Relaxed structures from a DFT study of Zn substituting for Al at the (101)[010] symmetric tilt grain boundary in θ-CuAl2

They can include metastable forms and reference structures, such as a clean host or a free molecule. Learned potentials proposed many of the starting structures, and made any amorphous part.

A bicrystal and its third vector (Al111Cu56Zn), relaxed in r2SCAN:
168
Lattice="9.0021 -3.8423 -0.0001 6.0014 7.6847 -0.0001 -0.0002 -0.0001 26.466" pbc="T T T"
Cu 6.036 -1.51 0.003
Al 4.073 0.078 0.003
Al 10.074 0.078 0.003
Al 0.993 0.956 0.003
Al 6.994 0.957 0.003
Cu 3.035 2.331 0.003
Cu 9.037 2.332 0.003
Al 7.073 3.92 0.003
Al 13.074 3.921 0.003
Al 3.995 4.797 0.003
Al 9.994 4.8 0.003
Cu 6.036 6.174 0.003
Al 8.061 -1.411 1.563
Al 5.058 2.43 1.563
Al 11.06 2.43 1.563
Al 8.06 6.273 1.564
Cu 8.964 -3.808 1.954
Cu 5.964 0.035 1.954
Cu 11.965 0.034 1.954
Cu 8.964 3.877 1.954
Al 2.092 1.569 2.365
Al 8.093 1.57 2.364
Al 5.092 5.412 2.364
Al 11.094 5.412 2.364
Al 3.964 0.067 3.494
Al 9.966 0.065 3.493
Al 6.965 3.909 3.494
Al 12.967 3.908 3.493
Cu 8.997 -2.268 3.803
Cu 5.997 1.575 3.804
Cu 11.997 1.574 3.803
Cu 8.997 5.418 3.804
Al 6.959 -0.773 4.167
Al 3.958 3.069 4.167
Al 9.959 3.069 4.167
Al 6.958 6.912 4.168
Al 2.036 1.578 5.356
Al 8.04 1.577 5.356
Al 5.038 5.42 5.353
Al 11.039 5.42 5.355
Cu 3.001 -0.765 5.688
Cu 9.004 -0.766 5.687
Cu 6.003 3.076 5.687
Cu 12.003 3.076 5.685
Al 8.044 -3.104 6.029
Al 5.043 0.738 6.03
Al 11.045 0.737 6.03
Al 8.044 4.581 6.029
Al 6.969 -0.754 7.217
Al 3.967 3.088 7.218
Al 9.968 3.086 7.215
Al 6.967 6.933 7.216
Cu 9.011 0.746 7.563
Cu 3.008 0.751 7.561
Cu 6.007 4.592 7.559
Cu 12.01 4.591 7.557
Al 3.973 -1.596 7.889
Al 9.977 -1.594 7.897
Al 6.975 2.247 7.889
Al 12.973 2.248 7.888
Al 8.056 -3.084 9.078
Al 5.053 0.755 9.075
Al 11.055 0.752 9.087
Al 8.052 4.596 9.076
Cu 6.017 -1.593 9.439
Cu 9.016 2.246 9.441
Cu 3.013 2.251 9.447
Cu 6.014 6.094 9.437
Al 11.045 3.759 9.749
Al 2.041 -0.078 9.753
Al 8.065 -0.101 9.764
Al 5.046 3.759 9.754
Al 3.915 -1.589 10.875
Al 9.949 -1.583 10.945
Al 6.92 2.251 10.877
Al 12.919 2.256 10.88
Cu 6.047 -0.055 11.285
Cu 3.06 3.8 11.293
Cu 9.045 3.786 11.285
Cu 6.045 7.629 11.285
Al 6.944 -2.455 11.679
Al 3.95 1.391 11.673
Al 9.96 1.378 11.688
Al 6.948 5.228 11.678
Cu 8.948 -2.369 13.236
Zn 11.072 -1.072 13.235
Al 4.999 -0.962 13.236
Al 1.927 -0.104 13.236
Al 7.93 -0.107 13.235
Cu 5.97 1.491 13.236
Cu 11.978 1.493 13.236
Al 8.036 2.836 13.236
Al 14.025 2.855 13.236
Al 4.931 3.745 13.235
Al 10.938 3.741 13.235
Cu 8.973 5.325 13.236
Al 6.944 -2.454 14.793
Al 3.95 1.391 14.799
Al 9.959 1.379 14.784
Al 6.947 5.228 14.793
Cu 6.046 -0.054 15.187
Cu 3.06 3.8 15.178
Cu 9.044 3.787 15.186
Cu 6.044 7.629 15.187
Al 9.949 -1.582 15.526
Al 3.914 -1.589 15.596
Al 6.919 2.251 15.594
Al 12.918 2.257 15.591
Al 2.04 -0.078 16.718
Al 8.065 -0.1 16.707
Al 5.045 3.759 16.717
Al 11.045 3.759 16.722
Cu 6.017 -1.592 17.032
Cu 9.015 2.246 17.03
Cu 3.013 2.252 17.024
Cu 6.013 6.094 17.034
Al 8.056 -3.084 17.393
Al 5.053 0.755 17.397
Al 11.055 0.753 17.385
Al 8.052 4.597 17.395
Al 3.972 -1.595 18.582
Al 9.976 -1.594 18.575
Al 6.975 2.248 18.582
Al 12.972 2.248 18.583
Cu 9.01 0.746 18.908
Cu 3.008 0.751 18.91
Cu 6.007 4.592 18.913
Cu 12.01 4.592 18.914
Al 6.969 -0.754 19.254
Al 3.966 3.088 19.253
Al 9.967 3.087 19.257
Al 6.967 6.934 19.256
Al 8.043 -3.104 20.442
Al 5.043 0.738 20.442
Al 11.044 0.737 20.441
Al 8.043 4.581 20.442
Cu 3.001 -0.765 20.784
Cu 9.003 -0.766 20.784
Cu 6.003 3.076 20.784
Cu 12.003 3.076 20.786
Al 2.036 1.578 21.115
Al 8.039 1.577 21.115
Al 5.037 5.42 21.118
Al 11.038 5.421 21.116
Al 6.959 -0.773 22.304
Al 3.958 3.069 22.304
Al 9.959 3.07 22.304
Al 6.958 6.912 22.304
Cu 8.997 -2.267 22.668
Cu 5.997 1.575 22.667
Cu 11.997 1.574 22.669
Cu 8.997 5.418 22.667
Al 3.964 0.067 22.977
Al 9.966 0.065 22.978
Al 6.965 3.909 22.978
Al 12.967 3.908 22.978
Al 2.092 1.569 24.107
Al 8.093 1.57 24.107
Al 5.092 5.412 24.107
Al 11.093 5.412 24.107
Cu 8.964 -3.808 24.518
Cu 5.964 0.035 24.517
Cu 11.965 0.034 24.518
Cu 8.964 3.877 24.517
Al 8.06 -1.411 24.909
Al 5.058 2.429 24.908
Al 11.06 2.43 24.909
Al 8.059 6.273 24.908

A bicrystal and its third vector (Al27Cu14Zn), relaxed in r2SCAN:
42
Lattice="3.0007 3.8423 0 -3.0007 3.8423 0.0001 -0.0003 0.0003 26.4955" pbc="T T T"
Al 1.081 3.917 0.002
Al -1.991 4.787 0.003
Cu 0.045 6.173 0.003
Al -0.929 2.43 1.572
Cu 2.972 3.876 1.96
Al -0.9 5.41 2.37
Al 0.968 3.908 3.504
Cu -0.001 1.576 3.817
Al -2.044 3.068 4.181
Al -0.96 5.429 5.371
Cu -0.001 3.087 5.704
Al 2.038 4.593 6.05
Al -2.045 3.1 7.234
Cu -0.001 4.6 7.587
Al 0.962 2.258 7.912
Al 2.049 4.612 9.105
Cu 0.002 6.106 9.463
Al -0.958 3.767 9.791
Al 0.925 2.277 10.976
Cu -2.965 3.806 11.304
Al 0.936 5.218 11.691
Cu -0.069 1.476 13.251
Zn 2.105 2.718 13.25
Al -1.1 3.732 13.25
Al 0.935 5.22 14.81
Cu -2.966 3.807 15.197
Al 0.924 2.279 15.525
Al -0.959 3.768 16.71
Cu 0.001 6.108 17.038
Al 2.047 4.614 17.396
Al 0.961 2.259 18.589
Cu -0.002 4.602 18.915
Al -2.045 3.101 19.267
Al 2.038 4.594 20.451
Cu -0.002 3.088 20.797
Al -0.961 5.43 21.13
Al -2.045 3.069 22.321
Cu -0.001 1.577 22.684
Al 0.967 3.91 22.997
Al -0.901 5.411 24.131
Cu 2.971 3.877 24.541
Al -0.93 2.432 24.929
